Relaxed point defects in ThLa7Al8O24 (R32)

Each is one defect in a periodic cell, named by the atoms that it adds and removes. Nearby atoms may have rearranged, and its site needn't be the most stable one. Unless it was free, the lattice is the bulk crystal's, which may come from another functional.

One O vacancy (Al16La14O47Th2), relaxed in r2SCAN:
79
Lattice="5.3583 -3.0936 8.7444 -5.3583 -3.0936 8.7444 0 0 -26.2331" pbc="T T T"
O -0.073 -1.503 -21.799
La 0 -0.005 -19.68
Al -2.671 -1.547 -18.58
Al 2.669 -1.545 -18.579
La 0.006 -3.089 -17.481
O -2.8 -3.04 -17.412
O 2.636 -3.041 -17.413
Al 0.001 -0.001 -16.403
O 0.071 -1.581 -15.35
La -2.678 -1.548 -15.303
La 2.678 -1.548 -15.303
Al 0.001 -3.102 -14.212
O -1.308 -2.182 -13.181
O 1.314 -2.274 -13.123
Th -0.001 -0.003 -13.119
O -0.074 -4.589 -13.033
Al 2.68 -1.551 -12.027
Al -2.681 -1.549 -12.028
O -2.602 -3.147 -11.007
O 2.738 -3.149 -11.007
O -1.316 -0.778 -10.96
La 0 -3.086 -10.927
O 1.326 -0.862 -10.889
O -1.321 -3.892 -8.757
O -4.014 -3.773 -8.802
O 1.323 -3.803 -8.816
La 2.662 -1.557 -8.751
O 4.014 -3.857 -8.743
La -2.671 -1.551 -8.747
O -0.073 -1.504 -8.682
Al -0.001 -3.094 -7.648
O 0.072 -4.734 -6.688
O 1.347 -2.342 -6.553
La 0 -0.005 -6.563
O -1.344 -2.421 -6.491
O -4.043 -2.344 -6.516
O 4.052 -2.428 -6.448
Al 0 -6.186 -5.463
Al 2.678 -1.552 -5.468
Al -2.678 -1.55 -5.469
O 1.346 -5.403 -4.389
O -1.344 -5.319 -4.445
O -1.341 -0.784 -4.353
La 0.009 -3.079 -4.349
O -2.818 -3.047 -4.305
O 2.654 -3.049 -4.307
O -1.34 -3.848 -2.189
La -2.666 -1.548 -2.186
La 2.657 -1.549 -2.188
O 1.342 -3.924 -2.13
Al -0.003 -3.107 -1.086
O -1.308 -2.169 -0.078
O 1.31 -2.252 -0.028
Th 0 -0.008 -0.01
O -0.074 -4.58 0.078
O -2.602 -3.149 2.112
O 2.738 -3.148 2.109
La 0 -3.094 2.195
O 1.324 -0.863 2.225
O -1.32 -0.779 2.159
O -4.018 -3.798 4.338
O 1.325 -3.8 4.303
O -1.317 -3.894 4.36
La 2.662 -1.551 4.362
La -2.671 -1.55 4.369
Al 0 -3.093 5.468
O 0.072 -4.733 6.429
O -4.047 -2.371 6.614
O -1.344 -2.421 6.624
O 1.345 -2.339 6.564
O 4.051 -2.445 6.676
Al 0 -6.186 7.654
O 1.344 -5.403 8.73
O -1.345 -5.32 8.671
Al -2.671 -4.64 9.839
Al 2.669 -4.64 9.841
O -1.344 -3.871 10.94
O 1.346 -3.954 11.002
Al -0.003 -6.177 14.2
